NbVZr2Ti4As4 (Amm2)

NbVZr2Ti4As4 was modelled from HfZrTi2As2 (I4mm; itself a constructed crystal) by rearranging the Zr and Hf atoms into a pattern of space group Cmcm, then replacing 50% of the Hf by Nb in an ordered pattern, then replacing Hf by V.

Method
The geometry is from r2SCAN (our DFT code, 500 eV cutoff) under symmetry constraints. Single-point runs followed with the hybrid HSE06 (our DFT code).

Computing times, on virtual CPUs of a shared AMD EPYC server
Method | k-points | One run
r2SCAN (our DFT code) | 6×6×6 | 85 s on 4 CPUs
r2SCAN (VASP) | 6×6×6 | not given
r2SCAN (our DFT code, second run) | 6×6×6 | 1.8 min on 2 CPUs
HSE06 (our DFT code) | 6×6×6 | 4.2 min on 16 CPUs
HSEsol (our DFT code) | 6×6×6 | 3 min on 16 CPUs
One run is the wall time to compute the 12-atom cell from scratch, at fixed geometry with those k-points, plus any analysis of its bands, orbitals and charges, which differs between methods.

r2SCAN tends to overstate a metal's moments. HSE06 tends to make a metal's bands too wide and its moments too large, so a GGA is often nearer to measurement. The density of states is a broadened average over interpolated bands, and can be 20% or more from the value at the Fermi level itself. Bulk NbVZr2Ti4As4 was computed with parallel spins. At its relaxed geometry under PBEsol, the lower of two antiparallel starts ends within 15 meV per magnetic atom, so the true order is left open. That test may not hold for r2SCAN, which finds much larger moments.

Structure
data_NbVZr2Ti4As4
_symmetry_space_group_name_H-M 'Amm2'
_symmetry_Int_Tables_number 38
_cell_length_a 5.323
_cell_length_b 5.31
_cell_length_c 14.36
_cell_angle_alpha 90
_cell_angle_beta 90
_cell_angle_gamma 90
loop_
_atom_site_label
_atom_site_fract_x
_atom_site_fract_y
_atom_site_fract_z
Ti1 0.2498 0.2498 0.3214
As1 0.5 0 0.9564
As2 0 0 0.4541
As3 0.5 0 0.6902
As4 0 0 0.1871
Zr1 0 0 0.6436
Nb1 0.5 0 0.1459
V1 0 0 0.9924
Zr2 0.5 0 0.5009

Properties
Formation energy (eV/atom): r2SCAN gives −0.876
Spin moment per atom (μB): r2SCAN gives 0.13, HSE06 gives 0.11
Volume per atom (Å³): r2SCAN gives 16.91
Density of states within 0.4 eV of E_F (states/eV per atom): r2SCAN gives 0.61, HSE06 gives 0.42

It has no band gap in r2SCAN. It has none in HSE06 or HSEsol either.

Stability
At 0 K, the machine-learned potential MACE-MPA-0 finds no imaginary vibration in a supercell of 48 atoms.